Relaxed structures from a DFT study of the reaction SiH4(g) + H* → SiH3* + H2(g) (exchange with a surface group; the molecule's Si atom gives one of its own H atoms to the leaving group, and takes the surface's) at a surface Si atom on H-covered Si(001)-2×1

They can include metastable forms and reference structures, such as a clean host or a free molecule. Learned potentials proposed many of the starting structures, and made any amorphous part.

A slab (H52Si113), relaxed in r2SCAN+rVV10 with the first 64 atoms held:
165
Lattice="15.3748 0 0 0 15.3748 0 0 0 30" pbc="T T F"
H 1.922 0.789 6
H 5.766 0.789 6
H 9.609 0.789 6
H 13.453 0.789 6
H 1.922 3.055 6
H 5.766 3.055 6
H 9.609 3.055 6
H 13.453 3.055 6
H 1.922 4.633 6
H 5.766 4.633 6
H 9.609 4.633 6
H 13.453 4.633 6
H 1.922 6.899 6
H 5.766 6.899 6
H 9.609 6.899 6
H 13.453 6.899 6
H 1.922 8.476 6
H 5.766 8.476 6
H 9.609 8.476 6
H 13.453 8.476 6
H 1.922 10.742 6
H 5.766 10.742 6
H 9.609 10.742 6
H 13.453 10.742 6
H 1.922 12.32 6
H 5.766 12.32 6
H 9.609 12.32 6
H 13.453 12.32 6
H 1.922 14.586 6
H 5.766 14.586 6
H 9.609 14.586 6
H 13.453 14.586 6
Si 1.922 1.922 6.968
Si 5.766 1.922 6.968
Si 9.609 1.922 6.968
Si 13.453 1.922 6.968
Si 1.922 5.766 6.968
Si 5.766 5.766 6.968
Si 9.609 5.766 6.968
Si 13.453 5.766 6.968
Si 1.922 9.609 6.968
Si 5.766 9.609 6.968
Si 9.609 9.609 6.968
Si 13.453 9.609 6.968
Si 1.922 13.453 6.968
Si 5.766 13.453 6.968
Si 9.609 13.453 6.968
Si 13.453 13.453 6.968
Si 0 1.922 8.327
Si 3.844 1.922 8.327
Si 7.687 1.922 8.327
Si 11.531 1.922 8.327
Si 0 5.766 8.327
Si 3.844 5.766 8.327
Si 7.687 5.766 8.327
Si 11.531 5.766 8.327
Si 0 9.609 8.327
Si 3.844 9.609 8.327
Si 7.687 9.609 8.327
Si 11.531 9.609 8.327
Si 0 13.453 8.327
Si 3.844 13.453 8.327
Si 7.687 13.453 8.327
Si 11.531 13.453 8.327
Si 3.877 0 9.684
Si 7.654 0 9.684
Si 11.564 0 9.683
Si 15.342 0 9.683
Si 3.878 3.844 9.685
Si 7.653 3.844 9.685
Si 11.563 3.844 9.684
Si 15.343 3.844 9.684
Si 3.877 7.687 9.685
Si 7.654 7.687 9.685
Si 11.563 7.687 9.684
Si 15.343 7.687 9.684
Si 3.877 11.531 9.684
Si 7.654 11.531 9.684
Si 11.563 11.532 9.683
Si 15.342 11.532 9.683
Si 1.922 0 10.957
Si 9.61 0 10.957
Si 1.923 3.845 10.959
Si 9.608 3.844 10.959
Si 1.923 7.686 10.959
Si 9.609 7.686 10.959
Si 1.922 11.532 10.957
Si 9.609 11.532 10.957
Si 5.766 0 11.127
Si 13.453 0 11.124
Si 5.766 3.846 11.13
Si 13.453 3.842 11.123
Si 5.766 7.686 11.13
Si 13.453 7.687 11.123
Si 5.766 11.53 11.127
Si 13.453 11.533 11.122
Si 1.921 1.921 12.273
Si 9.609 1.921 12.273
Si 1.924 5.765 12.277
Si 9.606 5.765 12.277
Si 1.921 9.61 12.272
Si 9.609 9.61 12.273
Si 1.922 13.453 12.274
Si 9.609 13.453 12.274
Si 5.765 1.922 12.528
Si 13.453 1.921 12.525
Si 5.765 5.767 12.538
Si 13.453 5.763 12.522
Si 5.765 9.608 12.531
Si 13.453 9.613 12.521
Si 5.765 13.452 12.528
Si 13.453 13.453 12.526
Si 0.108 1.921 13.765
Si 3.733 1.921 13.766
Si 7.798 1.922 13.767
Si 11.423 1.921 13.765
Si 0.105 5.763 13.763
Si 3.733 5.765 13.779
Si 7.798 5.766 13.779
Si 11.426 5.763 13.763
Si 0.105 9.612 13.762
Si 3.732 9.61 13.769
Si 7.799 9.61 13.769
Si 11.425 9.613 13.762
Si 0.109 13.453 13.766
Si 3.734 13.453 13.768
Si 7.797 13.453 13.768
Si 11.422 13.454 13.766
Si 0.717 0 14.986
Si 3.125 0 14.987
Si 8.406 0 14.987
Si 10.814 0.001 14.986
Si 0.712 3.843 14.986
Si 3.119 3.839 14.99
Si 8.411 3.839 14.99
Si 10.818 3.843 14.985
Si 0.702 7.688 14.98
Si 3.106 7.691 14.984
Si 8.424 7.691 14.985
Si 10.828 7.688 14.979
Si 0.715 11.531 14.986
Si 3.123 11.531 14.987
Si 8.407 11.532 14.988
Si 10.815 11.531 14.985
H 5.767 5.909 16.344
H 0.18 0 16.379
H 3.66 0.003 16.38
H 7.87 0.001 16.381
H 11.35 0.001 16.38
H 0.174 3.842 16.378
H 3.647 3.825 16.386
H 7.883 3.826 16.386
H 11.355 3.843 16.378
H 0.168 7.689 16.374
H 3.611 7.709 16.389
H 7.919 7.708 16.389
H 11.362 7.69 16.374
H 0.178 11.529 16.379
H 3.658 11.531 16.382
H 7.872 11.531 16.382
H 11.353 11.53 16.378
Si 5.763 6.213 17.797
H 5.761 7.68 17.999
H 4.549 5.626 18.413
H 6.974 5.628 18.42

A slab (H52Si113), relaxed in r2SCAN+rVV10 with the first 64 atoms held:
165
Lattice="15.3748 0 0 0 15.3748 0 0 0 30" pbc="T T F"
H 1.922 0.789 6
H 5.766 0.789 6
H 9.609 0.789 6
H 13.453 0.789 6
H 1.922 3.055 6
H 5.766 3.055 6
H 9.609 3.055 6
H 13.453 3.055 6
H 1.922 4.633 6
H 5.766 4.633 6
H 9.609 4.633 6
H 13.453 4.633 6
H 1.922 6.899 6
H 5.766 6.899 6
H 9.609 6.899 6
H 13.453 6.899 6
H 1.922 8.476 6
H 5.766 8.476 6
H 9.609 8.476 6
H 13.453 8.476 6
H 1.922 10.742 6
H 5.766 10.742 6
H 9.609 10.742 6
H 13.453 10.742 6
H 1.922 12.32 6
H 5.766 12.32 6
H 9.609 12.32 6
H 13.453 12.32 6
H 1.922 14.586 6
H 5.766 14.586 6
H 9.609 14.586 6
H 13.453 14.586 6
Si 1.922 1.922 6.968
Si 5.766 1.922 6.968
Si 9.609 1.922 6.968
Si 13.453 1.922 6.968
Si 1.922 5.766 6.968
Si 5.766 5.766 6.968
Si 9.609 5.766 6.968
Si 13.453 5.766 6.968
Si 1.922 9.609 6.968
Si 5.766 9.609 6.968
Si 9.609 9.609 6.968
Si 13.453 9.609 6.968
Si 1.922 13.453 6.968
Si 5.766 13.453 6.968
Si 9.609 13.453 6.968
Si 13.453 13.453 6.968
Si 0 1.922 8.327
Si 3.844 1.922 8.327
Si 7.687 1.922 8.327
Si 11.531 1.922 8.327
Si 0 5.766 8.327
Si 3.844 5.766 8.327
Si 7.687 5.766 8.327
Si 11.531 5.766 8.327
Si 0 9.609 8.327
Si 3.844 9.609 8.327
Si 7.687 9.609 8.327
Si 11.531 9.609 8.327
Si 0 13.453 8.327
Si 3.844 13.453 8.327
Si 7.687 13.453 8.327
Si 11.531 13.453 8.327
Si 3.876 0 9.684
Si 7.654 0 9.683
Si 11.565 0 9.683
Si 15.342 0 9.684
Si 3.876 3.844 9.683
Si 7.654 3.843 9.683
Si 11.565 3.843 9.683
Si 15.342 3.844 9.684
Si 3.877 7.688 9.684
Si 7.655 7.688 9.685
Si 11.563 7.688 9.685
Si 15.341 7.688 9.684
Si 3.877 11.531 9.684
Si 7.655 11.531 9.685
Si 11.564 11.53 9.685
Si 15.341 11.531 9.684
Si 1.922 0 10.958
Si 9.61 0.001 10.956
Si 1.922 3.844 10.958
Si 9.61 3.842 10.955
Si 1.922 7.687 10.958
Si 9.609 7.69 10.96
Si 1.921 11.531 10.958
Si 9.609 11.529 10.96
Si 5.765 0 11.125
Si 13.453 0 11.125
Si 5.765 3.843 11.124
Si 13.453 3.843 11.125
Si 5.766 7.688 11.127
Si 13.452 7.688 11.127
Si 5.766 11.53 11.126
Si 13.452 11.53 11.127
Si 1.922 1.922 12.274
Si 9.609 1.922 12.273
Si 1.922 5.766 12.274
Si 9.61 5.764 12.269
Si 1.921 9.609 12.274
Si 9.608 9.609 12.283
Si 1.922 13.453 12.274
Si 9.61 13.454 12.269
Si 5.765 1.922 12.527
Si 13.453 1.922 12.527
Si 5.764 5.765 12.525
Si 13.453 5.765 12.527
Si 5.766 9.609 12.531
Si 13.45 9.609 12.531
Si 5.764 13.453 12.525
Si 13.453 13.453 12.526
Si 0.109 1.922 13.767
Si 3.735 1.922 13.767
Si 7.796 1.922 13.767
Si 11.422 1.922 13.767
Si 0.109 5.765 13.768
Si 3.734 5.765 13.767
Si 7.797 5.762 13.759
Si 11.421 5.764 13.763
Si 0.109 9.609 13.768
Si 3.734 9.609 13.768
Si 7.794 9.61 13.779
Si 11.42 9.609 13.778
Si 0.109 13.453 13.767
Si 3.735 13.453 13.767
Si 7.797 13.455 13.76
Si 11.421 13.454 13.764
Si 0.718 0 14.986
Si 3.126 0 14.987
Si 8.404 -0.001 14.985
Si 10.813 0 14.985
Si 0.717 3.844 14.987
Si 3.126 3.844 14.987
Si 8.405 3.844 14.985
Si 10.813 3.844 14.985
Si 0.718 7.687 14.988
Si 3.126 7.687 14.987
Si 8.404 7.678 14.984
Si 10.813 7.68 14.991
Si 0.717 11.531 14.987
Si 3.126 11.531 14.987
Si 8.403 11.541 14.989
Si 10.812 11.537 14.991
H 0.182 0 16.38
H 3.662 0.001 16.38
H 0.181 3.843 16.381
H 3.661 3.843 16.381
H 7.868 3.849 16.378
H 11.348 3.847 16.379
H 7.854 7.648 16.371
H 0.182 7.686 16.381
H 3.662 7.687 16.381
H 11.353 7.665 16.382
H 0.181 11.531 16.381
H 3.661 11.532 16.381
H 7.856 11.568 16.377
H 11.355 11.551 16.381
H 7.868 15.371 16.378
H 11.348 15.373 16.379
H 9.644 9.645 17.453
H 7.436 9.519 18.434
Si 8.879 9.29 18.672
H 9.112 7.863 18.996
H 9.337 10.139 19.798

A slab (H52Si113), relaxed in r2SCAN+rVV10 with the first 64 atoms held:
165
Lattice="15.3748 0 0 0 15.3748 0 0 0 30" pbc="T T F"
H 1.922 0.789 6
H 5.766 0.789 6
H 9.609 0.789 6
H 13.453 0.789 6
H 1.922 3.055 6
H 5.766 3.055 6
H 9.609 3.055 6
H 13.453 3.055 6
H 1.922 4.633 6
H 5.766 4.633 6
H 9.609 4.633 6
H 13.453 4.633 6
H 1.922 6.899 6
H 5.766 6.899 6
H 9.609 6.899 6
H 13.453 6.899 6
H 1.922 8.476 6
H 5.766 8.476 6
H 9.609 8.476 6
H 13.453 8.476 6
H 1.922 10.742 6
H 5.766 10.742 6
H 9.609 10.742 6
H 13.453 10.742 6
H 1.922 12.32 6
H 5.766 12.32 6
H 9.609 12.32 6
H 13.453 12.32 6
H 1.922 14.586 6
H 5.766 14.586 6
H 9.609 14.586 6
H 13.453 14.586 6
Si 1.922 1.922 6.968
Si 5.766 1.922 6.968
Si 9.609 1.922 6.968
Si 13.453 1.922 6.968
Si 1.922 5.766 6.968
Si 5.766 5.766 6.968
Si 9.609 5.766 6.968
Si 13.453 5.766 6.968
Si 1.922 9.609 6.968
Si 5.766 9.609 6.968
Si 9.609 9.609 6.968
Si 13.453 9.609 6.968
Si 1.922 13.453 6.968
Si 5.766 13.453 6.968
Si 9.609 13.453 6.968
Si 13.453 13.453 6.968
Si 0 1.922 8.327
Si 3.844 1.922 8.327
Si 7.687 1.922 8.327
Si 11.531 1.922 8.327
Si 0 5.766 8.327
Si 3.844 5.766 8.327
Si 7.687 5.766 8.327
Si 11.531 5.766 8.327
Si 0 9.609 8.327
Si 3.844 9.609 8.327
Si 7.687 9.609 8.327
Si 11.531 9.609 8.327
Si 0 13.453 8.327
Si 3.844 13.453 8.327
Si 7.687 13.453 8.327
Si 11.531 13.453 8.327
Si 3.877 0 9.684
Si 7.655 0 9.685
Si 11.564 0 9.684
Si 15.342 0 9.684
Si 3.876 3.844 9.684
Si 7.654 3.843 9.684
Si 11.564 3.843 9.684
Si 15.342 3.844 9.684
Si 3.876 7.687 9.684
Si 7.654 7.687 9.684
Si 11.564 7.687 9.684
Si 15.342 7.688 9.684
Si 3.876 11.531 9.684
Si 7.655 11.531 9.684
Si 11.564 11.531 9.684
Si 15.342 11.531 9.684
Si 1.922 0 10.958
Si 9.609 0 10.959
Si 1.922 3.844 10.958
Si 9.609 3.842 10.957
Si 1.922 7.687 10.958
Si 9.609 7.687 10.957
Si 1.922 11.531 10.958
Si 9.61 11.532 10.957
Si 5.766 0 11.126
Si 13.453 0 11.126
Si 5.765 3.843 11.125
Si 13.453 3.844 11.126
Si 5.765 7.687 11.126
Si 13.453 7.687 11.126
Si 5.765 11.531 11.125
Si 13.453 11.531 11.126
Si 1.922 1.922 12.274
Si 9.609 1.922 12.275
Si 1.922 5.765 12.274
Si 9.61 5.764 12.271
Si 1.921 9.609 12.274
Si 9.609 9.61 12.272
Si 1.922 13.453 12.274
Si 9.609 13.452 12.275
Si 5.766 1.922 12.528
Si 13.452 1.922 12.528
Si 5.765 5.765 12.526
Si 13.453 5.766 12.528
Si 5.765 9.61 12.527
Si 13.453 9.609 12.527
Si 5.766 13.452 12.528
Si 13.452 13.453 12.528
Si 0.109 1.922 13.767
Si 3.734 1.922 13.768
Si 7.796 1.923 13.769
Si 11.421 1.923 13.769
Si 0.109 5.765 13.768
Si 3.734 5.765 13.767
Si 7.797 5.763 13.763
Si 11.421 5.766 13.766
Si 0.109 9.609 13.767
Si 3.734 9.609 13.768
Si 7.797 9.611 13.764
Si 11.42 9.609 13.766
Si 0.109 13.453 13.767
Si 3.734 13.453 13.767
Si 7.796 13.452 13.769
Si 11.422 13.452 13.769
Si 0.718 0 14.987
Si 3.126 0 14.987
Si 8.404 0 14.988
Si 10.813 0.001 14.988
Si 0.717 3.844 14.988
Si 3.125 3.844 14.987
Si 8.405 3.845 14.99
Si 10.813 3.845 14.989
Si 0.718 7.687 14.987
Si 3.126 7.687 14.987
Si 8.403 7.687 14.979
Si 10.814 7.688 14.986
Si 0.717 11.531 14.987
Si 3.126 11.531 14.987
Si 8.404 11.53 14.989
Si 10.812 11.53 14.988
H 0.182 0 16.38
H 3.662 0.001 16.381
H 7.869 0 16.382
H 11.348 0.001 16.382
H 0.181 3.843 16.381
H 3.661 3.844 16.381
H 7.867 3.849 16.383
H 11.349 3.847 16.382
H 0.182 7.687 16.381
H 3.662 7.688 16.381
H 7.841 7.684 16.361
H 11.363 7.69 16.374
H 0.181 11.53 16.381
H 3.661 11.531 16.381
H 7.867 11.527 16.382
H 11.35 11.528 16.381
H 9.609 6.445 18.289
H 9.498 8.862 18.324
Si 9.1 7.622 19.032
H 7.623 7.551 19.118
H 9.673 7.628 20.399

A slab (H50Si113), relaxed in r2SCAN+rVV10 with the first 64 atoms held:
163
Lattice="15.3748 0 0 0 15.3748 0 0 0 30" pbc="T T F"
H 1.922 0.789 6
H 5.766 0.789 6
H 9.609 0.789 6
H 13.453 0.789 6
H 1.922 3.055 6
H 5.766 3.055 6
H 9.609 3.055 6
H 13.453 3.055 6
H 1.922 4.633 6
H 5.766 4.633 6
H 9.609 4.633 6
H 13.453 4.633 6
H 1.922 6.899 6
H 5.766 6.899 6
H 9.609 6.899 6
H 13.453 6.899 6
H 1.922 8.476 6
H 5.766 8.476 6
H 9.609 8.476 6
H 13.453 8.476 6
H 1.922 10.742 6
H 5.766 10.742 6
H 9.609 10.742 6
H 13.453 10.742 6
H 1.922 12.32 6
H 5.766 12.32 6
H 9.609 12.32 6
H 13.453 12.32 6
H 1.922 14.586 6
H 5.766 14.586 6
H 9.609 14.586 6
H 13.453 14.586 6
Si 1.922 1.922 6.968
Si 5.766 1.922 6.968
Si 9.609 1.922 6.968
Si 13.453 1.922 6.968
Si 1.922 5.766 6.968
Si 5.766 5.766 6.968
Si 9.609 5.766 6.968
Si 13.453 5.766 6.968
Si 1.922 9.609 6.968
Si 5.766 9.609 6.968
Si 9.609 9.609 6.968
Si 13.453 9.609 6.968
Si 1.922 13.453 6.968
Si 5.766 13.453 6.968
Si 9.609 13.453 6.968
Si 13.453 13.453 6.968
Si 0 1.922 8.327
Si 3.844 1.922 8.327
Si 7.687 1.922 8.327
Si 11.531 1.922 8.327
Si 0 5.766 8.327
Si 3.844 5.766 8.327
Si 7.687 5.766 8.327
Si 11.531 5.766 8.327
Si 0 9.609 8.327
Si 3.844 9.609 8.327
Si 7.687 9.609 8.327
Si 11.531 9.609 8.327
Si 0 13.453 8.327
Si 3.844 13.453 8.327
Si 7.687 13.453 8.327
Si 11.531 13.453 8.327
Si 3.876 0 9.684
Si 7.654 0 9.684
Si 11.564 0 9.684
Si 15.342 0 9.684
Si 3.877 3.844 9.684
Si 7.654 3.844 9.684
Si 11.566 3.843 9.682
Si 15.343 3.844 9.684
Si 3.876 7.687 9.684
Si 7.654 7.687 9.684
Si 11.563 7.688 9.684
Si 15.342 7.687 9.684
Si 3.877 11.531 9.684
Si 7.654 11.531 9.684
Si 11.564 11.531 9.683
Si 15.342 11.531 9.684
Si 1.922 0 10.958
Si 9.609 0 10.958
Si 1.923 3.844 10.959
Si 9.611 3.841 10.955
Si 1.922 7.687 10.959
Si 9.609 7.687 10.959
Si 1.922 11.531 10.958
Si 9.609 11.531 10.957
Si 5.765 0 11.125
Si 13.452 0 11.126
Si 5.766 3.845 11.127
Si 13.453 3.843 11.125
Si 5.765 7.688 11.126
Si 13.452 7.687 11.126
Si 5.765 11.53 11.127
Si 13.452 11.532 11.125
Si 1.922 1.922 12.274
Si 9.61 1.921 12.273
Si 1.923 5.766 12.275
Si 9.612 5.762 12.269
Si 1.921 9.61 12.274
Si 9.607 9.61 12.274
Si 1.921 13.453 12.274
Si 9.609 13.452 12.274
Si 5.765 1.922 12.527
Si 13.452 1.922 12.528
Si 5.765 5.767 12.529
Si 13.452 5.764 12.526
Si 5.764 9.608 12.529
Si 13.451 9.611 12.526
Si 5.765 13.453 12.527
Si 13.452 13.453 12.528
Si 0.109 1.922 13.768
Si 3.734 1.922 13.768
Si 7.796 1.922 13.766
Si 11.421 1.922 13.768
Si 0.108 5.765 13.766
Si 3.735 5.767 13.772
Si 7.802 5.766 13.76
Si 11.421 5.763 13.766
Si 0.107 9.611 13.766
Si 3.733 9.609 13.77
Si 7.796 9.608 13.769
Si 11.42 9.613 13.766
Si 0.109 13.453 13.768
Si 3.734 13.453 13.768
Si 7.796 13.453 13.766
Si 11.421 13.453 13.768
Si 0.717 0 14.987
Si 3.126 0 14.987
Si 8.404 0 14.986
Si 10.812 0 14.987
Si 0.717 3.844 14.987
Si 3.126 3.844 14.988
Si 8.402 3.845 14.985
Si 10.811 3.844 14.989
Si 0.712 7.688 14.984
Si 3.119 7.688 14.989
Si 8.402 7.685 14.994
Si 10.811 7.688 14.979
Si 0.717 11.531 14.987
Si 3.125 11.532 14.988
Si 8.402 11.532 14.988
Si 10.811 11.532 14.989
H 0.182 0 16.381
H 3.661 0 16.381
H 7.868 0 16.38
H 11.347 0 16.381
H 0.181 3.844 16.381
H 3.661 3.843 16.383
H 7.862 3.843 16.377
H 11.346 3.845 16.383
H 0.176 7.687 16.378
H 3.64 7.691 16.387
H 11.343 7.687 16.375
H 0.181 11.531 16.381
H 3.661 11.532 16.382
H 7.866 11.539 16.381
H 11.347 11.531 16.383
H 6.142 7.337 17.197
Si 7.604 7.602 17.189
H 8.289 6.507 17.922
H 7.863 8.882 17.896
